Relaxed structures from a DFT study of a Si vacancy near the interface of pseudomorphic Si0.5Ge0.5 on Si(001)

They can include metastable forms and reference structures, such as a clean host or a free molecule. Learned potentials proposed many of the starting structures, and made any amorphous part.

A periodic cell (Ge60Si179, charge -3, net moment 1 μB), relaxed in r2SCAN:
239
Lattice="12.174 0 0 0 12.174 0 0 0 33.1968" pbc="T T T"
Ge 7.908 0.6 0.704
Si 11.589 1.823 0.688
Si 3.043 3.026 0.743
Si 6.673 4.269 0.684
Ge 10.343 5.476 0.681
Ge 1.831 6.675 0.73
Si 5.463 7.97 0.701
Ge 9.115 9.168 0.714
Ge 0.626 10.317 0.714
Si 4.266 11.577 0.738
Ge 0.028 0.03 2.129
Si 3.654 1.213 2.127
Ge 7.252 2.458 2.125
Ge 10.998 3.634 2.116
Si 2.416 4.822 2.127
Ge 6.076 6.115 2.067
Ge 9.786 7.324 2.145
Si 1.229 8.504 2.14
Si 4.895 9.77 2.111
Si 8.484 10.969 2.142
Si 1.867 0.626 3.535
Si 5.446 1.8 3.534
Ge 9.129 3.051 3.541
Si 0.629 4.268 3.538
Ge 4.232 5.484 3.517
Ge 7.899 6.74 3.543
Si 11.638 7.891 3.535
Ge 3.058 9.16 3.526
Si 6.685 10.373 3.526
Ge 10.322 11.567 3.526
Si 6.086 0.009 4.919
Si 0.028 6.077 4.906
Si 3.654 7.317 4.917
Si 7.292 8.576 4.913
Ge 11 9.713 4.926
Si 2.471 11.015 4.925
Ge 9.732 1.223 5.013
Ge 1.23 2.442 4.966
Ge 4.867 3.628 4.962
Ge 8.5 4.885 4.982
Si 7.856 0.629 6.349
Ge 1.851 6.676 6.329
Ge 5.48 7.921 6.307
Ge 9.127 9.107 6.341
Si 4.272 11.61 6.298
Si 11.584 1.83 6.401
Si 3.044 3.074 6.392
Si 6.691 4.231 6.374
Ge 10.398 5.493 6.365
Ge 0.653 10.431 6.358
Si 7.275 2.428 7.74
Si 10.997 3.645 7.747
Ge 4.864 9.794 7.725
Ge 8.558 11.003 7.747
Si 0.02 0.052 7.812
Ge 3.668 1.23 7.766
Si 2.475 4.877 7.775
Ge 6.091 6.069 7.768
Si 9.728 7.297 7.775
Ge 1.219 8.536 7.763
Ge 9.142 3.028 9.107
Si 7.931 6.709 9.138
Si 1.835 0.635 9.191
Si 5.495 1.88 9.168
Ge 0.637 4.26 9.179
Si 4.259 5.483 9.18
Ge 11.538 7.917 9.2
Ge 3.049 9.175 9.211
Ge 6.709 10.389 9.178
Si 10.391 11.565 9.167
Si 4.842 3.669 10.543
Ge 8.517 4.887 10.536
Ge 6.119 0.082 10.607
Ge 9.741 1.192 10.586
Si 1.277 2.438 10.592
Si 0.048 6.097 10.592
Ge 3.7 7.31 10.634
Ge 7.328 8.509 10.582
Si 10.932 9.766 10.574
Si 2.436 11.022 10.579
Ge 11.624 1.811 11.995
Si 3.067 3.069 11.968
Ge 6.671 4.223 11.97
Ge 10.38 5.493 11.968
Si 1.841 6.672 11.994
Si 5.528 7.965 12.041
Si 9.139 9.196 11.971
Ge 0.604 10.386 11.959
Ge 4.24 11.639 12.014
Si 7.943 0.633 12.051
Si 3.736 1.337 13.393
Si 7.239 2.413 13.414
Ge 10.934 3.64 13.437
Si 2.437 4.864 13.371
Ge 6.066 6.094 13.414
Ge 9.709 7.351 13.378
Ge 1.273 8.529 13.376
Si 8.547 10.962 13.38
Si 0.021 12.166 13.426
Ge 5.038 9.845 13.466
Ge 1.901 0.637 14.74
Si 10.357 11.567 14.749
Si 9.046 3.017 14.774
Si 0.63 4.266 14.761
Si 4.22 5.455 14.801
Si 7.916 6.666 14.8
Ge 11.572 7.968 14.809
Ge 3.149 9.143 14.817
Ge 5.557 1.587 14.951
Ge 6.813 10.707 15.038
Si 4.843 3.605 16.096
Ge 7.349 8.551 16.136
Ge 9.447 1.104 16.173
Ge 1.149 2.433 16.191
Si 8.486 4.834 16.153
Ge 0.012 6.068 16.188
Si 3.687 7.273 16.19
Si 11.012 9.82 16.191
Ge 2.708 11.064 16.242
Si 7.282 0.277 17.325
Si 11.406 1.77 17.519
Si 3.054 3.04 17.542
Si 6.637 4.22 17.505
Si 10.305 5.435 17.535
Si 5.507 7.913 17.549
Si 0.716 10.404 17.535
Si 1.863 6.702 17.563
Si 9.189 9.128 17.559
Si 4.701 11.737 17.602
Si 7.197 2.287 18.769
Si 8.42 10.95 18.841
Si 12.141 0.001 18.892
Si 3.663 1.219 18.922
Si 10.899 3.607 18.893
Si 2.431 4.853 18.907
Si 6.082 6.06 18.887
Si 9.753 7.281 18.894
Si 1.23 8.539 18.895
Si 4.898 9.759 18.904
Si 1.805 0.61 20.245
Si 9.034 2.962 20.178
Si 0.579 4.237 20.24
Si 7.908 6.672 20.249
Si 10.279 11.554 20.204
Si 5.457 1.849 20.291
Si 4.259 5.47 20.267
Si 11.572 7.899 20.251
Si 3.055 9.142 20.25
Si 6.704 10.287 20.301
Si 9.707 1.197 21.593
Si 1.202 2.428 21.616
Si 8.494 4.814 21.575
Si 12.167 6.068 21.611
Si 3.647 7.304 21.615
Si 10.921 9.734 21.585
Si 2.417 10.958 21.612
Si 6.075 12.157 21.611
Si 4.86 3.66 21.652
Si 7.304 8.475 21.651
Si 10.324 5.445 22.949
Si 7.897 0.59 22.978
Si 11.538 1.816 22.96
Si 3.024 3.04 22.987
Si 6.692 4.258 22.994
Si 1.819 6.683 22.974
Si 5.466 7.892 22.996
Si 9.13 9.107 22.988
Si 0.58 10.341 22.957
Si 4.248 11.56 22.977
Si 3.639 1.21 24.342
Si 7.298 2.421 24.343
Si 10.942 3.639 24.334
Si 2.422 4.864 24.348
Si 9.734 7.274 24.334
Si 1.198 8.515 24.327
Si 4.856 9.732 24.34
Si 8.512 10.941 24.342
Si 12.154 12.166 24.329
Si 6.079 6.075 24.361
Si 1.809 0.603 25.696
Si 5.468 1.818 25.704
Si 9.122 3.033 25.707
Si 0.593 4.256 25.703
Si 4.25 5.464 25.713
Si 7.91 6.687 25.713
Si 11.556 7.896 25.7
Si 3.027 9.123 25.695
Si 6.684 10.338 25.705
Si 10.336 11.556 25.704
Si 9.733 1.209 27.071
Si 1.208 2.431 27.064
Si 4.863 3.64 27.074
Si 8.515 4.858 27.074
Si 12.166 6.08 27.073
Si 3.639 7.299 27.063
Si 7.298 8.515 27.071
Si 10.946 9.728 27.065
Si 2.423 10.952 27.058
Si 6.078 12.166 27.066
Si 7.902 0.603 28.431
Si 11.562 1.823 28.432
Si 3.035 3.038 28.432
Si 6.689 4.25 28.438
Si 10.341 5.472 28.436
Si 1.82 6.694 28.435
Si 5.467 7.902 28.426
Si 9.121 9.129 28.436
Si 0.602 10.345 28.424
Si 4.249 11.56 28.425
Si 0.006 -0.001 29.794
Si 3.645 1.212 29.794
Si 7.295 2.424 29.804
Si 10.956 3.647 29.8
Si 2.436 4.869 29.797
Si 6.075 6.079 29.796
Si 9.726 7.3 29.797
Si 1.214 8.528 29.794
Si 4.862 9.732 29.783
Si 8.515 10.959 29.8
Si 11.558 7.918 31.149
Si 1.832 0.603 31.172
Si 5.462 1.825 31.168
Si 9.128 3.036 31.16
Si 0.616 4.253 31.159
Si 4.257 5.477 31.173
Si 7.895 6.696 31.161
Si 3.045 9.133 31.159
Si 6.68 10.349 31.152
Si 10.352 11.573 31.151
Si 9.767 1.222 32.525
Si 1.235 2.435 32.538
Si 4.846 3.646 32.543
Si 8.485 4.855 32.51
Si 0.005 6.091 32.493
Si 3.667 7.319 32.527
Si 7.276 8.525 32.518
Si 10.955 9.748 32.503
Si 2.472 10.959 32.534
Si 6.055 12.165 32.52

A periodic cell (Ge60Si179, charge -2), relaxed in r2SCAN:
239
Lattice="12.174 0 0 0 12.174 0 0 0 33.1968" pbc="T T T"
Ge 7.902 0.601 0.706
Si 11.583 1.825 0.69
Si 3.039 3.031 0.746
Si 6.668 4.273 0.686
Ge 10.34 5.48 0.681
Ge 1.829 6.678 0.727
Si 5.46 7.97 0.7
Ge 9.111 9.167 0.715
Ge 0.622 10.318 0.715
Si 4.261 11.578 0.739
Ge 0.016 0.03 2.13
Si 3.644 1.216 2.128
Ge 7.241 2.462 2.126
Ge 10.987 3.638 2.116
Si 2.406 4.828 2.13
Ge 6.065 6.118 2.071
Ge 9.776 7.325 2.148
Si 1.221 8.505 2.14
Si 4.884 9.77 2.112
Si 8.473 10.969 2.143
Si 1.851 0.634 3.536
Si 5.431 1.81 3.537
Ge 9.114 3.063 3.54
Si 0.613 4.277 3.54
Ge 4.216 5.495 3.522
Ge 7.885 6.748 3.547
Si 11.624 7.897 3.537
Ge 3.045 9.166 3.529
Si 6.67 10.379 3.528
Ge 10.306 11.573 3.53
Si 6.064 0.017 4.92
Si 0.008 6.086 4.912
Si 3.632 7.326 4.928
Si 7.268 8.583 4.92
Ge 10.977 9.718 4.932
Si 2.45 11.024 4.927
Ge 9.711 1.236 5.01
Ge 1.21 2.452 4.968
Ge 4.845 3.64 4.967
Ge 8.479 4.894 4.987
Si 7.832 0.648 6.345
Ge 1.824 6.69 6.341
Ge 5.454 7.934 6.32
Ge 9.099 9.118 6.35
Si 4.246 11.625 6.301
Si 11.558 1.847 6.4
Si 3.019 3.089 6.396
Si 6.665 4.249 6.38
Ge 10.372 5.508 6.372
Ge 0.626 10.445 6.361
Si 7.241 2.443 7.741
Ge 4.83 9.812 7.731
Ge 8.53 11.025 7.743
Si 12.161 0.07 7.812
Ge 3.638 1.246 7.771
Si 10.969 3.66 7.753
Si 2.445 4.888 7.786
Ge 6.06 6.082 7.785
Si 9.689 7.307 7.79
Ge 1.179 8.553 7.772
Ge 9.105 3.047 9.105
Si 1.797 0.658 9.19
Si 5.462 1.902 9.174
Ge 0.602 4.283 9.191
Si 4.225 5.497 9.198
Si 7.892 6.724 9.165
Ge 11.49 7.944 9.214
Ge 3.007 9.196 9.215
Ge 6.678 10.426 9.172
Si 10.355 11.589 9.17
Ge 6.074 0.107 10.616
Ge 9.697 1.216 10.586
Si 1.237 2.456 10.601
Si 4.807 3.681 10.566
Ge 8.477 4.886 10.557
Si 0.003 6.125 10.6
Ge 3.653 7.331 10.638
Ge 7.29 8.556 10.579
Si 10.875 9.796 10.593
Si 2.381 11.045 10.577
Ge 11.573 1.834 11.995
Si 3.024 3.084 11.987
Ge 6.631 4.231 12.01
Ge 10.339 5.513 11.979
Si 1.793 6.704 12.004
Si 5.481 8.021 12.02
Si 9.075 9.245 12
Ge 0.551 10.413 11.967
Ge 4.182 11.655 12.005
Si 7.9 0.659 12.056
Si 12.108 0.012 13.431
Si 3.651 1.327 13.405
Ge 10.929 3.668 13.45
Si 2.411 4.9 13.374
Ge 6.065 6.174 13.376
Ge 9.656 7.38 13.37
Ge 1.224 8.564 13.393
Si 8.435 11.007 13.427
Si 7.221 2.413 13.466
Ge 4.967 9.877 13.471
Ge 1.803 0.646 14.749
Si 4.212 5.599 14.729
Si 9.037 3.084 14.793
Si 0.632 4.277 14.789
Si 7.866 6.764 14.817
Ge 11.515 7.972 14.796
Si 10.27 11.592 14.765
Ge 3.082 9.194 14.851
Ge 5.439 1.697 14.969
Ge 6.631 10.844 15.05
Si 4.894 3.804 16.007
Ge 7.217 8.666 16.137
Ge 9.534 1.208 16.2
Ge 1.234 2.463 16.229
Si 8.497 4.927 16.156
Ge 0.001 6.091 16.184
Si 3.63 7.324 16.194
Si 10.832 9.781 16.168
Ge 2.362 11.024 16.297
Si 3.266 3.015 17.455
Si 6.683 4.312 17.513
Si 10.32 5.473 17.548
Si 0.468 10.29 17.53
Si 7.589 0.638 17.614
Si 11.488 1.794 17.551
Si 1.86 6.655 17.568
Si 5.416 7.99 17.559
Si 9.059 9.16 17.566
Si 4.998 1.29 17.862
Si 3.596 11.702 18.253
Si 11.018 3.662 18.9
Si 2.551 4.792 18.869
Si 6.092 6.144 18.888
Si 9.73 7.32 18.896
Si 1.197 8.485 18.906
Si 8.427 10.998 18.906
Si 12.097 12.113 18.893
Si 7.475 2.554 18.96
Si 4.751 9.765 19.001
Si 1.953 0.34 20.019
Si 5.604 1.833 20.144
Si 0.714 4.2 20.211
Si 9.258 3.111 20.319
Si 4.311 5.456 20.262
Si 7.921 6.7 20.265
Si 11.563 7.865 20.268
Si 3.001 9.014 20.343
Si 6.653 10.325 20.29
Si 10.285 11.542 20.264
Si 1.363 2.281 21.438
Si 6.096 0.02 21.589
Si 9.759 1.209 21.626
Si 4.909 3.592 21.554
Si 0.038 6.018 21.601
Si 7.295 8.505 21.635
Si 10.943 9.71 21.617
Si 2.412 10.873 21.639
Si 8.554 4.894 21.651
Si 3.651 7.213 21.669
Si 11.669 1.761 22.888
Si 3.078 2.983 22.913
Si 4.266 11.548 22.949
Si 7.92 0.596 22.976
Si 6.71 4.224 22.957
Si 10.389 5.463 22.993
Si 1.822 6.634 23.008
Si 5.481 7.878 22.996
Si 9.13 9.104 22.991
Si 0.589 10.307 22.999
Si 3.666 1.189 24.324
Si 7.322 2.415 24.34
Si 11.017 3.593 24.288
Si 2.444 4.792 24.322
Si 6.099 6.044 24.337
Si 4.877 9.726 24.328
Si 8.532 10.943 24.341
Si 0.015 12.15 24.34
Si 9.767 7.285 24.355
Si 1.22 8.482 24.35
Si 1.842 0.59 25.698
Si 5.489 1.804 25.694
Si 9.174 3.009 25.673
Si 0.623 4.221 25.699
Si 4.266 5.435 25.688
Si 7.929 6.661 25.698
Si 11.576 7.898 25.727
Si 3.052 9.112 25.694
Si 6.702 10.328 25.698
Si 10.356 11.554 25.705
Si 3.657 7.275 27.046
Si 9.749 1.201 27.072
Si 1.227 2.409 27.072
Si 4.88 3.624 27.065
Si 8.551 4.834 27.052
Si 0.012 6.057 27.066
Si 7.313 8.496 27.056
Si 10.966 9.732 27.076
Si 2.444 10.939 27.061
Si 6.093 12.154 27.062
Si 7.913 0.596 28.429
Si 11.575 1.811 28.437
Si 3.052 3.03 28.433
Si 6.714 4.235 28.42
Si 10.358 5.458 28.432
Si 1.835 6.683 28.426
Si 5.481 7.886 28.413
Si 9.13 9.12 28.429
Si 0.62 10.345 28.431
Si 4.266 11.551 28.426
Si 3.655 1.204 29.795
Si 7.303 2.416 29.802
Si 10.966 3.637 29.802
Si 2.446 4.862 29.794
Si 6.091 6.065 29.782
Si 9.736 7.291 29.79
Si 1.224 8.518 29.789
Si 4.872 9.717 29.776
Si 8.521 10.949 29.796
Si 0.016 12.167 29.803
Si 11.563 7.914 31.144
Si 6.684 10.342 31.15
Si 1.839 0.603 31.175
Si 5.467 1.822 31.168
Si 9.132 3.031 31.16
Si 0.623 4.251 31.159
Si 4.267 5.473 31.166
Si 7.902 6.69 31.154
Si 3.051 9.127 31.154
Si 10.354 11.567 31.152
Si 9.764 1.217 32.526
Si 1.236 2.434 32.541
Si 4.846 3.645 32.544
Si 8.485 4.853 32.51
Si 0.005 6.09 32.492
Si 3.67 7.314 32.523
Si 7.278 8.52 32.516
Si 10.954 9.742 32.504
Si 2.471 10.953 32.534
Si 6.055 12.16 32.52

A periodic cell (Ge60Si179, charge -2), relaxed in r2SCAN:
239
Lattice="12.174 0 0 0 12.174 0 0 0 33.1968" pbc="T T T"
Ge 7.908 0.601 0.705
Si 11.59 1.824 0.69
Si 3.044 3.026 0.743
Si 6.674 4.27 0.685
Ge 10.344 5.476 0.682
Ge 1.833 6.675 0.729
Si 5.464 7.969 0.701
Ge 9.116 9.167 0.715
Ge 0.626 10.317 0.715
Si 4.267 11.576 0.738
Ge 0.03 0.031 2.13
Si 3.657 1.214 2.127
Ge 7.255 2.46 2.126
Ge 11 3.635 2.117
Si 2.418 4.824 2.127
Ge 6.078 6.115 2.068
Ge 9.789 7.324 2.146
Si 1.231 8.504 2.139
Si 4.896 9.769 2.111
Si 8.486 10.97 2.142
Si 1.869 0.627 3.535
Si 5.449 1.801 3.536
Ge 9.132 3.052 3.542
Si 0.631 4.269 3.539
Ge 4.235 5.485 3.518
Ge 7.902 6.74 3.544
Si 11.64 7.891 3.535
Ge 3.06 9.159 3.525
Si 6.687 10.374 3.526
Ge 10.324 11.568 3.527
Si 6.089 0.01 4.919
Si 0.032 6.079 4.907
Si 3.657 7.318 4.919
Si 7.294 8.577 4.914
Ge 11.004 9.714 4.927
Si 2.474 11.016 4.925
Ge 9.736 1.224 5.014
Ge 1.235 2.444 4.967
Ge 4.871 3.63 4.964
Ge 8.504 4.886 4.984
Si 7.86 0.631 6.35
Ge 1.854 6.679 6.332
Ge 5.482 7.922 6.309
Ge 9.131 9.109 6.341
Si 4.275 11.611 6.298
Si 11.589 1.832 6.401
Si 3.049 3.077 6.394
Si 6.695 4.233 6.375
Ge 10.402 5.494 6.367
Ge 0.657 10.433 6.36
Si 7.279 2.43 7.742
Si 11.003 3.646 7.75
Ge 4.867 9.796 7.726
Ge 8.562 11.004 7.748
Si 0.025 0.054 7.814
Ge 3.673 1.232 7.767
Si 2.48 4.88 7.777
Ge 6.095 6.072 7.77
Si 9.733 7.3 7.775
Ge 1.224 8.54 7.766
Ge 9.147 3.03 9.108
Si 7.936 6.712 9.138
Si 1.841 0.636 9.193
Si 5.5 1.881 9.17
Ge 0.644 4.261 9.182
Si 4.264 5.487 9.184
Ge 11.541 7.92 9.201
Ge 3.055 9.178 9.214
Ge 6.713 10.391 9.179
Si 10.395 11.567 9.168
Si 4.846 3.671 10.545
Ge 8.523 4.892 10.535
Ge 6.125 0.084 10.609
Ge 9.747 1.194 10.589
Si 1.287 2.439 10.597
Si 0.053 6.1 10.591
Ge 3.706 7.315 10.639
Ge 7.333 8.513 10.583
Si 10.937 9.769 10.577
Si 2.442 11.025 10.583
Ge 11.63 1.813 11.996
Si 3.077 3.066 11.977
Ge 6.677 4.229 11.966
Ge 10.385 5.497 11.967
Si 1.845 6.674 11.994
Si 5.535 7.971 12.046
Si 9.142 9.199 11.973
Ge 0.609 10.388 11.96
Ge 4.247 11.643 12.019
Si 7.947 0.637 12.053
Si 3.75 1.335 13.408
Si 7.25 2.424 13.411
Ge 10.941 3.645 13.434
Si 2.441 4.866 13.371
Ge 6.069 6.096 13.414
Ge 9.712 7.353 13.378
Ge 1.275 8.53 13.377
Si 8.556 10.968 13.383
Si 0.028 12.169 13.427
Ge 5.039 9.852 13.476
Ge 1.906 0.639 14.745
Si 9.056 3.02 14.772
Si 0.634 4.268 14.761
Si 4.221 5.46 14.801
Si 7.92 6.663 14.798
Ge 11.574 7.969 14.811
Ge 3.148 9.143 14.82
Si 10.365 11.572 14.752
Ge 5.581 1.607 14.959
Ge 6.831 10.691 15.046
Si 4.843 3.614 16.098
Ge 7.352 8.54 16.144
Ge 9.441 1.105 16.171
Ge 1.148 2.434 16.191
Si 8.487 4.833 16.154
Ge 0.012 6.068 16.188
Si 3.685 7.274 16.192
Si 11.012 9.82 16.192
Ge 2.704 11.062 16.244
Si 7.235 0.265 17.267
Si 11.402 1.769 17.517
Si 3.053 3.038 17.54
Si 6.637 4.221 17.507
Si 10.304 5.434 17.535
Si 0.712 10.403 17.539
Si 1.861 6.7 17.565
Si 5.503 7.91 17.553
Si 9.189 9.127 17.562
Si 4.688 11.72 17.614
Si 7.187 2.274 18.749
Si 8.397 10.957 18.817
Si 12.132 0 18.892
Si 3.656 1.216 18.923
Si 10.894 3.605 18.892
Si 2.429 4.85 18.908
Si 6.08 6.059 18.89
Si 9.751 7.279 18.896
Si 1.225 8.536 18.897
Si 4.889 9.749 18.914
Si 1.797 0.607 20.244
Si 9.023 2.954 20.167
Si 0.573 4.235 20.238
Si 10.26 11.555 20.19
Si 5.454 1.846 20.286
Si 4.255 5.467 20.269
Si 7.905 6.671 20.25
Si 11.567 7.897 20.252
Si 3.046 9.136 20.257
Si 6.701 10.286 20.298
Si 9.699 1.196 21.587
Si 1.197 2.426 21.615
Si 8.488 4.808 21.57
Si 12.163 6.065 21.612
Si 3.641 7.299 21.619
Si 10.91 9.737 21.577
Si 2.411 10.956 21.612
Si 6.07 12.156 21.609
Si 4.857 3.656 21.651
Si 7.301 8.475 21.65
Si 10.318 5.441 22.946
Si 7.892 0.589 22.976
Si 11.531 1.813 22.957
Si 3.02 3.037 22.986
Si 6.688 4.255 22.992
Si 1.814 6.679 22.977
Si 5.463 7.89 22.995
Si 9.126 9.106 22.987
Si 0.57 10.342 22.952
Si 4.243 11.559 22.975
Si 3.635 1.209 24.341
Si 7.294 2.419 24.342
Si 10.938 3.637 24.331
Si 2.419 4.861 24.35
Si 9.73 7.271 24.332
Si 1.191 8.515 24.324
Si 4.853 9.73 24.339
Si 8.508 10.94 24.341
Si 12.148 12.165 24.328
Si 6.076 6.074 24.36
Si 1.805 0.601 25.695
Si 5.465 1.817 25.703
Si 9.119 3.031 25.706
Si 0.588 4.253 25.702
Si 4.247 5.463 25.713
Si 7.907 6.685 25.711
Si 11.551 7.894 25.699
Si 3.021 9.122 25.692
Si 6.68 10.336 25.703
Si 10.332 11.555 25.704
Si 9.731 1.208 27.073
Si 1.205 2.429 27.064
Si 4.862 3.639 27.074
Si 8.514 4.857 27.073
Si 12.164 6.079 27.073
Si 3.636 7.298 27.061
Si 7.296 8.514 27.069
Si 10.943 9.727 27.064
Si 2.42 10.951 27.057
Si 6.076 12.165 27.065
Si 7.9 0.603 28.431
Si 11.56 1.821 28.433
Si 3.033 3.037 28.431
Si 6.688 4.249 28.438
Si 10.339 5.471 28.437
Si 1.818 6.693 28.434
Si 5.464 7.902 28.423
Si 9.118 9.128 28.435
Si 0.6 10.344 28.424
Si 4.247 11.559 28.424
Si 3.644 1.212 29.793
Si 7.295 2.424 29.805
Si 10.956 3.646 29.8
Si 2.435 4.869 29.796
Si 6.074 6.079 29.793
Si 9.725 7.3 29.797
Si 1.213 8.527 29.793
Si 4.862 9.731 29.782
Si 8.514 10.958 29.799
Si 0.006 12.171 29.795
Si 11.557 7.918 31.149
Si 1.832 0.602 31.171
Si 5.461 1.825 31.167
Si 9.128 3.035 31.16
Si 0.617 4.253 31.159
Si 4.256 5.477 31.172
Si 7.894 6.695 31.16
Si 3.044 9.132 31.157
Si 6.679 10.348 31.152
Si 10.351 11.572 31.151
Si 9.767 1.222 32.526
Si 1.236 2.434 32.538
Si 4.847 3.647 32.544
Si 8.486 4.856 32.511
Si 0.006 6.092 32.494
Si 3.668 7.319 32.526
Si 7.277 8.525 32.518
Si 10.955 9.748 32.505
Si 2.472 10.958 32.534
Si 6.056 12.165 32.52
